Relaxed point defects in MgB9N (R-3m)

Each is one defect in a periodic cell, named by the atoms that it adds and removes. Nearby atoms may have rearranged, and its site needn't be the most stable one. Unless it was free, the lattice is the bulk crystal's, which may come from another functional.

Be in place of one B atom (B71BeMg8N8, charge +1, atomic moments summing to 1.5 μB), loosely relaxed in r2SCAN:
88
Lattice="-5.4778 -3.1626 6.6623 0 6.3252 6.6623 -5.4778 3.1626 -6.6623" pbc="T T T"
B -6.375 2.646 -5.31
B -4.606 2.654 -5.305
B -5.516 4.186 -5.308
B -7.35 2.08 -4.053
B -3.615 2.097 -4.052
B -5.493 5.324 -4.057
Mg -5.494 3.185 -2.751
N -5.462 3.158 -0.652
B -5.406 1.684 -0.345
B -6.761 3.896 -0.323
B -4.19 3.91 -0.321
B -3.987 0.828 0.311
B -1.464 0.835 0.312
B -9.552 0.866 0.345
Be -7.043 0.916 0.345
B -8.26 3.083 0.336
B -2.735 3.067 0.32
B -6.755 5.578 0.318
B -4.2 5.583 0.323
B -5.481 7.805 0.32
N -2.729 1.585 0.645
N -8.346 1.651 0.701
N -5.478 6.325 0.657
B -4.559 -0.528 1.345
B -6.311 -0.567 1.358
B -5.401 1.001 1.36
B -7.336 4.232 1.351
B -3.625 4.235 1.352
B -1.851 4.234 1.352
B -9.118 4.255 1.353
B -8.211 5.772 1.355
B -2.742 5.769 1.355
B -7.339 -1.079 2.591
B -3.611 -1.091 2.628
B -5.476 2.146 2.601
B -10.097 3.672 2.601
B -6.359 3.658 2.606
B -4.611 3.663 2.594
B -0.878 3.67 2.614
B -8.217 6.889 2.621
B -2.745 6.905 2.603
Mg -2.732 1.587 2.739
Mg -5.483 6.334 2.739
Mg -8.244 1.596 2.772
Mg -5.488 -0.005 3.927
Mg -8.241 4.734 3.917
Mg -2.733 4.735 3.908
B -8.209 -0.564 4.043
B -10.089 2.664 4.048
B -6.349 2.65 4.05
B -4.604 2.656 4.05
B -5.482 4.16 4.038
B -3.598 7.41 4.048
B -2.738 -0.573 4.057
B -0.872 2.663 4.06
B -7.339 7.4 4.067
B -8.215 0.562 5.309
B -2.742 0.557 5.309
B -9.106 2.1 5.308
B -7.333 2.098 5.308
B -3.62 2.091 5.304
B -1.847 2.084 5.31
B -5.45 5.29 5.292
B -6.316 6.819 5.281
B -4.561 6.815 5.294
N -5.482 0.004 6.006
N -8.212 4.744 6.031
N -2.727 4.729 5.998
B -5.497 -1.479 6.341
B -6.76 0.745 6.343
B -4.208 0.753 6.345
B -8.217 3.261 6.347
B -2.729 3.257 6.337
B -6.899 5.42 6.32
B -9.503 5.492 6.345
B -3.998 5.47 6.331
B -1.453 5.48 6.335
B -6.76 2.42 6.983
B -4.192 2.423 6.977
B -5.448 4.615 6.972
N -5.469 3.15 7.309
Mg -5.476 3.153 9.402
B -5.48 1.008 10.719
B -7.34 4.246 10.708
B -3.611 4.236 10.731
B -5.474 2.136 11.975
B -6.363 3.675 11.965
B -4.593 3.678 11.98

Be in place of one B atom (B71BeMg8N8, atomic moments summing to 0.8 μB), loosely relaxed in r2SCAN:
88
Lattice="-5.4778 -3.1626 6.6623 0 6.3252 6.6623 -5.4778 3.1626 -6.6623" pbc="T T T"
B -6.369 2.661 -5.324
B -4.596 2.65 -5.316
B -5.474 4.189 -5.316
B -7.338 2.095 -4.073
B -3.616 2.085 -4.051
B -5.478 5.321 -4.059
Mg -5.542 3.155 -2.751
N -5.475 3.161 -0.657
B -5.449 1.688 -0.302
B -6.764 3.904 -0.33
B -4.194 3.906 -0.323
B -9.499 0.839 0.315
B -6.931 0.84 0.34
B -4 0.841 0.333
B -1.451 0.844 0.318
B -8.217 3.063 0.313
B -2.74 3.068 0.321
B -6.766 5.584 0.309
B -4.195 5.583 0.318
B -5.48 7.809 0.31
N -5.481 6.325 0.638
N -8.213 1.579 0.656
N -2.73 1.586 0.662
B -4.59 -0.512 1.336
B -9.104 4.228 1.347
B -7.334 4.234 1.343
B -1.854 4.233 1.349
B -8.231 5.767 1.337
B -6.352 -0.521 1.366
B -5.46 1.023 1.365
B -3.625 4.235 1.352
B -2.741 5.768 1.35
B -7.346 -1.08 2.611
B -3.613 -1.081 2.596
B -5.478 2.16 2.615
B -10.087 3.665 2.603
B -6.354 3.668 2.607
B -4.61 3.667 2.603
B -0.873 3.664 2.605
B -8.225 6.882 2.593
B -2.741 6.901 2.606
Mg -5.518 6.349 2.71
Mg -8.24 1.599 2.757
Mg -2.743 1.577 2.757
Mg -5.443 -0.024 3.924
Mg -2.74 4.743 3.908
Mg -8.24 4.798 3.908
B -2.8 -0.527 4.016
B -0.872 2.658 4.05
B -8.216 -0.574 4.055
B -10.088 2.661 4.053
B -6.35 2.661 4.056
B -4.608 2.663 4.053
B -5.475 4.165 4.051
Be -7.353 7.405 4.138
B -3.602 7.402 4.056
B -8.217 0.559 5.308
B -2.757 0.568 5.295
B -9.103 2.093 5.307
B -7.332 2.092 5.306
B -3.631 2.102 5.312
B -1.86 2.092 5.3
B -5.453 5.274 5.324
B -4.553 6.828 5.323
B -6.257 6.781 5.416
N -5.481 0.001 6.004
N -8.213 4.743 6.005
N -2.728 4.738 6.005
B -5.477 -1.479 6.339
B -6.763 0.744 6.338
B -4.198 0.74 6.339
B -8.215 3.259 6.338
B -2.738 3.256 6.337
B -9.499 5.49 6.334
B -3.996 5.47 6.345
B -1.45 5.486 6.336
B -6.928 5.464 6.36
B -6.764 2.419 6.981
B -4.199 2.411 6.979
B -5.472 4.626 6.994
N -5.479 3.154 7.323
Mg -5.469 3.164 9.413
B -5.48 1.005 10.713
B -7.343 4.242 10.713
B -3.679 4.259 10.68
B -5.48 2.141 11.965
B -6.371 3.676 11.973
B -4.608 3.681 11.959

Be in place of one B atom (B197BeMg22N22, charge -1), relaxed in r2SCAN:
242
Lattice="-10.9556 3.1626 -6.6623 2.7389 -11.0692 -6.6623 -2.7389 -1.5813 13.3247" pbc="T T T"
B -8.216 -6.889 -11.971
B -4.606 -8.986 -10.714
B -8.221 -5.754 -10.711
B -9.088 -4.24 -10.712
Mg -8.213 -7.901 -9.415
B -5.481 -8.481 -9.274
B -7.36 -5.26 -9.259
B -9.096 -5.248 -9.268
B -8.213 -3.746 -9.27
B -5.481 -7.35 -8.014
B -6.369 -5.818 -8.01
B -4.596 -5.817 -8.017
B -8.215 -2.607 -8.013
B -9.101 -1.07 -8.018
N -8.218 -7.9 -7.328
N -2.743 -7.909 -7.331
B -2.739 -9.39 -6.985
B -9.502 -7.161 -6.98
B -6.933 -7.164 -6.981
B -4.026 -7.168 -6.987
B -1.461 -7.167 -6.986
B -5.482 -4.646 -6.99
B -9.669 -2.421 -6.986
B -6.761 -2.424 -6.987
B -1.283 -10.227 -6.338
B 1.286 -10.232 -6.34
B -5.478 -8.006 -6.341
B -0.002 -8.003 -6.338
B -9.502 -5.482 -6.333
B -6.934 -5.485 -6.334
B -4.03 -5.486 -6.345
B -8.216 -3.263 -6.336
B -9.669 -0.741 -6.343
N -5.477 -9.489 -6.001
N 0.002 -9.488 -5.998
N -8.217 -4.744 -5.985
N -2.752 -4.741 -6.004
B -2.739 -10.045 -5.311
B -10.071 -6.832 -5.305
B -6.361 -6.838 -5.31
B -4.592 -6.838 -5.312
B -0.905 -6.843 -5.311
B -5.476 -5.303 -5.314
B -9.104 -2.092 -5.312
B -7.33 -2.095 -5.31
B -8.216 -0.56 -5.312
B -10.071 2.647 -5.309
B -8.215 -8.908 -4.056
B -7.343 -7.405 -4.052
B -1.874 -7.409 -4.05
B -5.468 -4.167 -4.059
B -10.09 -2.657 -4.052
B -6.345 -2.663 -4.051
B -4.602 -2.656 -4.057
B -8.215 0.571 -4.05
B -9.087 2.081 -4.054
B -2.743 -8.914 -4.05
B -9.085 -7.4 -4.047
B -3.615 -7.403 -4.048
Mg -5.486 -9.499 -3.915
Mg 0.007 -9.477 -3.912
Mg -8.227 -4.74 -3.87
Mg -2.729 -4.745 -3.915
Mg -10.954 -0.012 -3.902
Mg -5.483 -0.005 -3.907
Mg 0.013 -6.318 -2.761
Mg -5.507 -6.31 -2.737
Mg -8.228 -1.621 -2.728
Mg -2.738 -1.582 -2.746
B -9.084 -8.414 -2.608
B -7.341 -8.421 -2.612
B -3.612 -8.412 -2.606
B -1.869 -8.411 -2.607
B -8.2 -6.91 -2.603
B -2.739 -6.902 -2.606
B -10.077 -3.67 -2.609
B -6.33 -3.676 -2.609
B -4.591 -3.665 -2.615
B -0.875 -3.662 -2.604
B -10.959 -2.156 -2.599
B -5.472 -2.158 -2.609
B -9.089 1.075 -2.608
B -7.346 1.078 -2.607
B -8.202 -5.781 -1.352
B -9.077 -4.246 -1.362
B -7.309 -4.236 -1.352
B -3.616 -4.234 -1.351
B -6.359 0.512 -1.352
B -0.001 -10.507 -1.347
B -10.068 -8.98 -1.347
B -6.357 -8.979 -1.349
B -4.588 -8.98 -1.346
B -0.888 -8.975 -1.348
B 0.883 -8.974 -1.346
B -2.732 -5.767 -1.349
B -1.848 -4.234 -1.346
B -10.963 -1.02 -1.338
B -5.473 -1.022 -1.35
B -10.072 0.512 -1.346
B -4.589 0.512 -1.349
N -10.958 -6.336 -0.655
N -5.462 -6.333 -0.657
N 0.003 -6.325 -0.666
N -8.21 -1.573 -0.658
N -2.738 -1.583 -0.66
B -4.021 -10.33 -0.318
B -1.454 -10.325 -0.319
B -10.957 -7.811 -0.319
B -5.471 -7.812 -0.318
B -0.001 -7.806 -0.32
B -9.646 -5.602 -0.321
B -6.75 -5.59 -0.318
B -4.185 -5.586 -0.32
B -1.279 -5.584 -0.32
B -8.188 -3.076 -0.321
B -2.734 -3.066 -0.318
B -9.505 -0.844 -0.311
B -6.931 -0.838 -0.322
B -4.021 -0.838 -0.319
B -1.453 -0.842 -0.32
B -10.96 1.687 -0.324
B -0.003 -11.16 0.326
B -9.497 -8.653 0.325
B -6.928 -8.655 0.322
B -4.02 -8.652 0.327
B -1.456 -8.646 0.324
B -8.206 -6.434 0.32
B -2.733 -6.423 0.325
B -6.747 -3.907 0.32
B -4.184 -3.904 0.322
B -1.279 -3.906 0.326
B -5.471 -1.68 0.322
B 0.001 -1.682 0.325
B -9.505 0.841 0.323
B -6.93 0.84 0.32
Be -9.769 -3.846 0.35
B -11.002 -1.658 0.351
N -8.208 -7.923 0.66
N -2.738 -7.906 0.669
N -5.459 -3.161 0.657
N 0.004 -3.164 0.669
N -11.099 -3.079 0.748
B -6.36 -0.51 1.35
B -10.961 1.039 1.349
B -6.36 -10.005 1.352
B -4.589 -10.004 1.354
B -0.887 -9.995 1.355
B -5.474 -8.472 1.354
B -0.004 -8.461 1.354
B -9.076 -5.279 1.361
B -7.312 -5.266 1.36
B -3.617 -5.256 1.352
B -1.849 -5.254 1.354
B -8.182 -3.733 1.361
B -2.734 -3.722 1.354
B -11.86 -0.471 1.356
B -10.083 -0.5 1.359
B -4.591 -0.508 1.353
B -0.886 -0.514 1.351
B -3.608 -10.566 2.612
B -1.864 -10.564 2.615
B -5.465 -7.339 2.613
B -0.005 -7.324 2.609
B -10.071 -5.84 2.615
B -6.326 -5.832 2.602
B -4.59 -5.829 2.616
B -0.873 -5.818 2.614
B -8.193 -2.588 2.611
B -2.739 -2.586 2.61
B -9.088 -1.076 2.612
B -7.343 -1.071 2.612
B -3.61 -1.076 2.609
B -1.867 -1.076 2.612
Mg -8.232 -7.853 2.735
Mg -5.53 -3.18 2.732
Mg -2.727 -7.898 2.76
Mg -10.902 -3.193 2.764
Mg -5.478 -9.483 3.907
Mg 0.031 -9.456 3.937
Mg -8.207 -4.749 3.869
Mg -2.732 -4.75 3.924
Mg -10.954 -0.009 3.902
Mg -5.488 -0.007 3.912
B -1.867 -11.574 4.056
B -2.737 -10.063 4.058
B -6.345 -6.83 4.051
B -4.602 -6.835 4.059
B -0.872 -6.824 4.063
B -5.472 -5.323 4.054
B -9.078 -2.085 4.053
B -7.34 -2.068 4.061
B -3.613 -2.084 4.051
B -1.869 -2.08 4.054
B -8.216 -0.57 4.057
B -2.74 -0.573 4.055
B -0.884 -12.143 5.313
B -2.737 -8.929 5.318
B -3.628 -7.397 5.315
B -1.856 -7.391 5.327
B -5.478 -4.181 5.308
B -10.067 -2.652 5.311
B -6.361 -2.644 5.312
B -4.592 -2.647 5.313
B -0.89 -2.644 5.311
B -8.213 0.559 5.314
N -8.217 -4.745 5.982
N -2.748 -4.739 6.01
N -10.953 -0.001 5.997
N -5.475 0.001 6.001
B -2.763 -6.227 6.349
B -6.936 -4 6.332
B -4.029 -3.998 6.344
B -1.467 -3.981 6.348
B -10.955 -1.484 6.338
B -5.478 -1.481 6.344
B -12.239 0.738 6.342
B -9.667 0.739 6.34
B -1.281 -8.742 6.353
B -4.213 -7.072 6.981
B -1.326 -7.037 7.015
B -5.485 -4.839 6.982
B -9.501 -2.325 6.985
B -6.934 -2.321 6.983
B -4.028 -2.318 6.989
B -1.461 -2.302 6.982
B -8.214 -0.101 6.985
N -8.218 -1.583 7.327
N -2.747 -1.57 7.328
B -1.87 -8.413 8.023
B -2.784 -6.89 8.021
B -6.369 -3.67 8.008
B -4.6 -3.671 8.016
B -5.483 -2.138 8.014
B -2.756 -5.745 9.271
B -3.623 -4.235 9.279
B -1.882 -4.228 9.271
B -5.478 -1.005 9.274
Mg -2.727 -1.585 9.417
B -1.87 -5.246 10.707
B -2.747 -3.738 10.722
B -6.349 -0.503 10.717
B -2.739 -2.606 11.977

Cu in place of one Mg atom (B72CuMg7N8, charge +1), loosely relaxed in r2SCAN:
88
Lattice="-5.4778 -3.1626 6.6623 0 6.3252 6.6623 -5.4778 3.1626 -6.6623" pbc="T T T"
B -6.376 2.642 -5.31
B -4.583 2.638 -5.304
B -5.481 4.196 -5.305
B -7.332 2.09 -4.034
B -3.633 2.089 -4.023
B -5.482 5.296 -4.028
Cu -5.468 3.174 -2.931
N -5.482 3.155 -0.679
B -5.477 1.676 -0.355
B -6.756 3.905 -0.356
B -4.193 3.902 -0.359
B -9.499 0.837 0.328
B -6.946 0.83 0.32
B -4.021 0.837 0.323
B -1.46 0.83 0.328
B -8.223 3.057 0.317
B -2.745 3.055 0.32
B -6.76 5.586 0.322
B -4.201 5.579 0.32
B -5.487 7.804 0.327
N -2.736 1.581 0.645
N -5.473 6.323 0.647
N -8.217 1.581 0.657
B -5.481 1.032 1.349
B -7.321 4.224 1.349
B -3.634 4.224 1.344
B -6.361 -0.508 1.352
B -4.587 -0.509 1.352
B -9.093 4.228 1.351
B -1.854 4.222 1.357
B -8.209 5.767 1.352
B -2.744 5.768 1.357
B -7.348 -1.074 2.61
B -3.614 -1.076 2.617
B -5.483 2.148 2.61
B -10.08 3.66 2.609
B -6.357 3.661 2.612
B -4.609 3.662 2.596
B -0.88 3.658 2.623
B -8.215 6.893 2.615
B -2.748 6.893 2.622
Mg -2.657 1.529 2.757
Mg -8.261 1.55 2.757
Mg -5.479 6.418 2.759
Mg -5.473 0.001 3.915
Mg -8.213 4.744 3.914
Mg -2.765 4.726 3.919
B -4.599 2.653 4.038
B -5.476 4.173 4.04
B -8.208 -0.578 4.061
B -2.742 -0.582 4.06
B -10.078 2.664 4.058
B -6.349 2.656 4.055
B -0.871 2.663 4.07
B -7.349 7.4 4.057
B -3.604 7.395 4.072
B -8.204 0.553 5.309
B -2.744 0.552 5.307
B -9.097 2.102 5.308
B -7.326 2.091 5.317
B -3.629 2.098 5.311
B -1.858 2.096 5.311
B -5.474 5.289 5.311
B -6.371 6.828 5.308
B -4.593 6.826 5.311
N -5.479 -0.004 6.02
N -8.219 4.739 6.02
N -2.74 4.741 6.008
B -5.469 -1.483 6.335
B -6.753 0.747 6.343
B -4.194 0.74 6.339
B -8.203 3.261 6.343
B -2.736 3.261 6.341
B -9.495 5.488 6.334
B -6.932 5.477 6.34
B -4.019 5.484 6.34
B -1.459 5.479 6.336
B -6.758 2.42 6.997
B -4.196 2.418 6.988
B -5.479 4.64 6.988
N -5.471 3.162 7.326
Mg -5.466 3.165 9.415
B -5.474 1.013 10.711
B -7.334 4.236 10.71
B -3.615 4.234 10.718
B -5.481 2.135 11.971
B -6.365 3.669 11.971
B -4.595 3.669 11.975

Cu in place of one Mg atom (B72CuMg7N8, atomic moments summing to 0.8 μB), loosely relaxed in r2SCAN:
88
Lattice="-5.4778 -3.1626 6.6623 0 6.3252 6.6623 -5.4778 3.1626 -6.6623" pbc="T T T"
B -4.581 2.645 -5.314
B -6.355 2.65 -5.316
B -5.473 4.18 -5.317
B -7.337 2.106 -4.055
B -5.491 5.299 -4.053
B -3.601 2.08 -4.05
Cu -6.047 3.464 -2.572
N -5.493 3.168 -0.59
B -5.478 1.674 -0.337
B -6.773 3.91 -0.277
B -4.182 3.91 -0.34
B -9.498 0.836 0.309
B -6.937 0.835 0.321
B -4.013 0.84 0.302
B -1.447 0.834 0.315
B -8.229 3.06 0.338
B -2.735 3.06 0.305
B -6.759 5.595 0.334
B -4.192 5.586 0.319
B -5.474 7.81 0.311
N -2.734 1.58 0.637
N -8.217 1.578 0.662
N -5.473 6.326 0.659
B -6.357 -0.512 1.344
B -4.584 -0.506 1.342
B -3.625 4.227 1.347
B -1.851 4.224 1.341
B -2.735 5.764 1.343
B -5.475 1.026 1.351
B -9.111 4.233 1.361
B -7.341 4.238 1.383
B -8.216 5.777 1.36
B -7.332 -1.091 2.598
B -3.61 -1.067 2.606
B -5.48 2.153 2.609
B -10.098 3.658 2.609
B -6.347 3.664 2.616
B -4.604 3.669 2.601
B -0.881 3.658 2.61
B -8.215 6.917 2.608
B -2.722 6.895 2.6
Mg -8.416 1.443 2.747
Mg -2.779 1.607 2.71
Mg -5.455 6.574 2.742
Mg -5.519 -0.003 3.911
Mg -8.19 4.728 3.907
Mg -2.76 4.778 3.908
B -6.348 2.655 4.048
B -4.599 2.661 4.049
B -5.468 4.179 4.039
B -8.21 -0.593 4.052
B -2.748 -0.567 4.058
B -10.091 2.667 4.061
B -0.878 2.656 4.06
B -7.357 7.41 4.06
B -3.589 7.412 4.054
B -8.212 0.551 5.296
B -2.751 0.551 5.329
B -9.102 2.095 5.304
B -7.331 2.088 5.301
B -3.618 2.091 5.312
B -1.85 2.103 5.328
B -5.473 5.307 5.299
B -6.368 6.837 5.305
B -4.582 6.842 5.296
N -5.474 -0.001 6.001
N -8.21 4.741 5.995
N -2.735 4.744 6
B -5.471 -1.486 6.336
B -6.759 0.742 6.332
B -8.208 3.26 6.334
B -2.737 3.268 6.349
B -9.494 5.486 6.334
B -6.929 5.483 6.337
B -4.019 5.489 6.331
B -1.449 5.484 6.336
B -4.201 0.741 6.352
B -6.76 2.418 6.979
B -4.194 2.424 6.989
B -5.473 4.647 6.975
N -5.473 3.167 7.313
Mg -5.49 3.169 9.415
B -5.484 1.005 10.713
B -7.326 4.232 10.704
B -3.613 4.247 10.713
B -5.472 2.138 11.965
B -6.355 3.67 11.965
B -4.589 3.67 11.962

Cu in place of one Mg atom (B198CuMg21N22, charge -1), relaxed in r2SCAN:
242
Lattice="-10.9556 3.1626 -6.6623 2.7389 -11.0692 -6.6623 -2.7389 -1.5813 13.3247" pbc="T T T"
B -8.215 -6.886 -11.979
B -4.596 -8.998 -10.717
B -8.24 -5.768 -10.71
B -9.097 -4.241 -10.713
B -5.477 -8.501 -9.264
Cu -8.789 -7.556 -9.31
B -9.109 -5.249 -9.263
B -7.364 -5.246 -9.256
B -8.228 -3.738 -9.27
B -5.483 -7.352 -8.019
B -6.368 -5.816 -8.013
B -4.597 -5.814 -8.015
B -8.224 -2.604 -8.012
B -9.108 -1.069 -8.01
N -8.23 -7.9 -7.31
N -2.743 -7.907 -7.326
B -2.741 -9.39 -6.984
B -9.506 -7.163 -6.956
B -6.944 -7.169 -6.995
B -4.03 -7.163 -6.986
B -1.459 -7.166 -6.985
B -5.481 -4.648 -6.985
B -9.676 -2.418 -6.978
B -6.766 -2.422 -6.987
B -1.286 -10.229 -6.341
B 1.287 -10.232 -6.345
B -5.484 -8.003 -6.344
B -0.002 -8.004 -6.343
B -9.509 -5.482 -6.328
B -6.937 -5.489 -6.341
B -4.027 -5.485 -6.34
B -8.22 -3.26 -6.338
B -9.674 -0.739 -6.333
N -5.48 -9.486 -6
N 0.001 -9.488 -6.009
N -8.22 -4.742 -5.993
N -2.742 -4.742 -5.997
B -2.741 -10.045 -5.309
B -10.082 -6.83 -5.294
B -6.366 -6.836 -5.313
B -4.595 -6.835 -5.311
B -0.889 -6.838 -5.31
B -5.48 -5.302 -5.31
B -9.103 -2.091 -5.308
B -7.331 -2.094 -5.312
B -8.215 -0.56 -5.312
B -10.062 2.646 -5.31
B -8.219 -8.909 -4.055
B -7.349 -7.4 -4.055
B -3.614 -7.402 -4.051
B -1.871 -7.402 -4.05
B -5.483 -4.169 -4.05
B -10.09 -2.651 -4.052
B -4.612 -2.66 -4.051
B -8.2 0.571 -4.055
B -2.742 -8.912 -4.049
B -9.092 -7.399 -4.046
B -6.355 -2.658 -4.048
B -9.081 2.079 -4.043
Mg -5.479 -9.491 -3.913
Mg 0.007 -9.497 -3.93
Mg -8.229 -4.722 -3.905
Mg -2.743 -4.746 -3.908
Mg -5.499 0.013 -3.912
Mg -10.945 0.281 -3.912
Mg -2.752 -1.572 -2.751
Mg -5.489 -6.322 -2.749
Mg 0.016 -6.342 -2.744
Mg -8.267 -1.533 -2.749
B -9.088 -8.409 -2.61
B -7.347 -8.408 -2.609
B -3.614 -8.407 -2.606
B -1.872 -8.408 -2.603
B -8.218 -6.899 -2.605
B -2.743 -6.898 -2.605
B -10.09 -3.659 -2.604
B -6.354 -3.665 -2.605
B -4.611 -3.666 -2.606
B -0.876 -3.665 -2.606
B -5.483 -2.156 -2.606
B -10.957 -2.141 -2.615
B -9.072 1.085 -2.601
B -7.329 1.067 -2.614
B -10.073 -8.979 -1.36
B -10.07 0.515 -1.356
B -0.02 -10.504 -1.331
B -6.368 -8.974 -1.349
B -4.597 -8.974 -1.349
B -0.898 -8.971 -1.336
B 0.868 -8.964 -1.331
B -8.222 -5.767 -1.346
B -2.743 -5.764 -1.346
B -9.107 -4.231 -1.347
B -7.336 -4.233 -1.347
B -3.628 -4.23 -1.347
B -1.856 -4.23 -1.346
B -10.959 -1.02 -1.35
B -5.479 -1.026 -1.346
B -6.361 0.507 -1.347
B -4.594 0.508 -1.348
N -10.961 -6.325 -0.664
N -5.482 -6.323 -0.659
N -0.007 -6.322 -0.654
N -8.221 -1.581 -0.66
N -2.742 -1.58 -0.663
B -4.028 -10.325 -0.321
B -1.466 -10.323 -0.307
B -10.956 -7.811 -0.327
B -5.483 -7.807 -0.318
B -0.011 -7.802 -0.305
B -9.676 -5.584 -0.319
B -6.769 -5.584 -0.317
B -4.198 -5.58 -0.317
B -1.289 -5.577 -0.315
B -8.221 -3.064 -0.319
B -2.741 -3.062 -0.318
B -9.507 -0.836 -0.321
B -6.936 -0.841 -0.319
B -4.026 -0.84 -0.318
B -1.454 -0.84 -0.325
B -10.958 1.69 -0.334
B -0.007 -11.163 0.335
B -9.504 -8.65 0.312
B -6.938 -8.647 0.328
B -4.029 -8.645 0.326
B -1.464 -8.643 0.337
B -8.222 -6.425 0.331
B -2.745 -6.417 0.329
B -9.676 -3.904 0.327
B -6.768 -3.904 0.327
B -4.196 -3.9 0.327
B -1.285 -3.899 0.331
B -10.959 -1.677 0.325
B -5.481 -1.678 0.327
B 0 -1.677 0.313
B -9.506 0.844 0.318
B -6.935 0.84 0.323
N -8.222 -7.908 0.666
N -2.747 -7.9 0.673
N -10.96 -3.161 0.667
N -5.482 -3.161 0.668
N -0.001 -3.158 0.668
B -0.883 -0.512 1.347
B -10.958 1.027 1.348
B -6.364 -10 1.351
B -4.595 -9.998 1.351
B -0.896 -9.994 1.364
B -5.482 -8.464 1.353
B -0.01 -8.46 1.365
B -9.11 -5.259 1.357
B -7.336 -5.256 1.355
B -3.627 -5.248 1.358
B -1.857 -5.249 1.357
B -8.222 -3.722 1.356
B -2.74 -3.711 1.357
B -11.843 -0.509 1.353
B -10.073 -0.509 1.353
B -6.366 -0.509 1.354
B -4.596 -0.51 1.355
B -3.621 -10.565 2.614
B -1.878 -10.564 2.614
B -5.486 -7.329 2.608
B -0.006 -7.324 2.617
B -10.098 -5.833 2.613
B -6.354 -5.826 2.608
B -4.609 -5.818 2.615
B -0.871 -5.812 2.611
B -8.221 -2.589 2.613
B -2.737 -2.571 2.614
B -9.091 -1.077 2.611
B -7.348 -1.079 2.611
B -3.615 -1.072 2.614
B -1.863 -1.051 2.617
Mg -8.455 -8.061 2.749
Mg -2.757 -7.888 2.763
Mg -10.957 -3.177 2.755
Mg -5.475 -3.173 2.757
Mg -5.543 -9.465 3.909
Mg -0.012 -9.473 3.91
Mg -8.216 -4.804 3.905
Mg -2.701 -4.715 3.91
Mg -10.957 -0.002 3.906
Mg -5.462 -0.012 3.914
B -6.362 -6.833 4.045
B -1.874 -11.572 4.053
B -2.748 -10.062 4.057
B -4.614 -6.825 4.056
B -0.874 -6.818 4.058
B -5.483 -5.32 4.056
B -9.092 -2.085 4.055
B -7.349 -2.085 4.056
B -3.617 -2.078 4.056
B -1.879 -2.071 4.069
B -8.22 -0.575 4.055
B -2.746 -0.559 4.063
B -0.887 -12.14 5.305
B -2.743 -8.926 5.312
B -3.631 -7.394 5.313
B -1.859 -7.391 5.312
B -5.483 -4.185 5.313
B -10.076 -2.653 5.31
B -6.368 -2.65 5.314
B -4.597 -2.65 5.314
B -0.888 -2.648 5.312
B -8.22 0.561 5.311
N -8.221 -4.745 5.996
N -2.743 -4.742 6.001
N -10.957 -0.002 5.994
N -5.484 0.001 6.005
B -1.288 -8.743 6.34
B -2.746 -6.225 6.341
B -6.938 -4.002 6.341
B -4.028 -4.002 6.341
B -1.456 -3.999 6.342
B -10.958 -1.484 6.34
B -5.482 -1.483 6.344
B -12.242 0.742 6.336
B -9.674 0.742 6.34
B -4.198 -7.068 6.986
B -1.289 -7.063 6.985
B -5.483 -4.841 6.986
B -9.503 -2.324 6.981
B -6.936 -2.323 6.986
B -4.026 -2.322 6.988
B -1.455 -2.318 6.984
B -8.22 -0.096 6.983
N -8.219 -1.58 7.323
N -2.743 -1.579 7.332
B -1.857 -8.416 8.013
B -2.744 -6.884 8.014
B -6.368 -3.673 8.016
B -4.597 -3.674 8.015
B -5.482 -2.139 8.016
B -2.743 -5.752 9.273
B -3.615 -4.242 9.272
B -1.872 -4.241 9.27
B -5.485 -1.004 9.273
Mg -2.741 -1.577 9.42
B -1.873 -5.248 10.717
B -2.742 -3.739 10.712
B -6.356 -0.503 10.719
B -2.74 -2.603 11.965

Si in place of one N atom (B72Mg8N7Si, charge -1), loosely relaxed in r2SCAN:
88
Lattice="-5.4778 -3.1626 6.6623 0 6.3252 6.6623 -5.4778 3.1626 -6.6623" pbc="T T T"
B -6.383 2.64 -5.324
B -4.577 2.64 -5.321
B -5.481 4.206 -5.321
B -7.39 2.059 -4.054
B -3.573 2.054 -4.047
B -5.486 5.368 -4.049
Mg -5.488 3.158 -3.248
Si -5.47 3.167 -0.947
B -5.475 1.457 -0.289
B -6.952 4.017 -0.289
B -3.998 4.016 -0.277
B -9.493 0.844 0.327
B -6.936 0.792 0.33
B -4.017 0.788 0.331
B -1.462 0.842 0.325
B -8.26 3.085 0.33
B -2.695 3.086 0.334
B -6.804 5.614 0.331
B -4.153 5.61 0.334
B -5.48 7.8 0.325
N -8.213 1.583 0.661
N -2.743 1.582 0.661
N -5.479 6.321 0.662
B -4.594 -0.553 1.37
B -6.365 -0.548 1.371
B -5.477 0.967 1.362
B -9.134 4.249 1.372
B -7.379 4.261 1.363
B -3.57 4.264 1.372
B -1.817 4.255 1.369
B -8.253 5.787 1.37
B -2.702 5.788 1.368
B -7.321 -1.098 2.631
B -3.641 -1.107 2.63
B -5.477 2.153 2.583
B -10.089 3.697 2.631
B -6.352 3.669 2.585
B -4.599 3.67 2.591
B -0.858 3.714 2.63
B -8.257 6.889 2.628
B -2.692 6.889 2.628
Mg -8.207 1.585 2.767
Mg -2.764 1.602 2.763
Mg -5.471 6.294 2.763
Mg -5.476 0.018 3.921
Mg -8.201 4.738 3.921
Mg -2.729 4.75 3.918
B -6.34 2.664 4.035
B -4.622 2.666 4.041
B -5.479 4.151 4.043
B -8.201 -0.584 4.075
B -2.76 -0.578 4.066
B -10.084 2.675 4.072
B -0.884 2.684 4.065
B -7.357 7.387 4.064
B -3.594 7.379 4.066
B -8.145 0.592 5.319
B -2.813 0.595 5.314
B -9.036 2.136 5.318
B -7.279 2.122 5.316
B -3.683 2.124 5.322
B -1.927 2.14 5.311
B -5.479 5.234 5.322
B -4.587 6.748 5.311
B -6.367 6.752 5.313
N -5.478 -0.002 6.009
N -8.218 4.744 6.009
N -2.737 4.744 6.007
B -5.475 -1.48 6.347
B -9.497 5.485 6.348
B -1.458 5.483 6.345
B -6.731 0.758 6.353
B -4.223 0.754 6.355
B -8.186 3.279 6.353
B -2.766 3.279 6.353
B -6.936 5.452 6.355
B -4.021 5.452 6.353
B -6.741 2.433 6.999
B -4.216 2.429 7.004
B -5.482 4.622 7.004
N -5.479 3.162 7.364
Mg -5.479 3.162 9.432
B -5.478 1.024 10.732
B -7.328 4.23 10.73
B -3.623 4.233 10.734
B -5.475 2.143 11.988
B -6.358 3.673 11.987
B -4.594 3.672 11.987
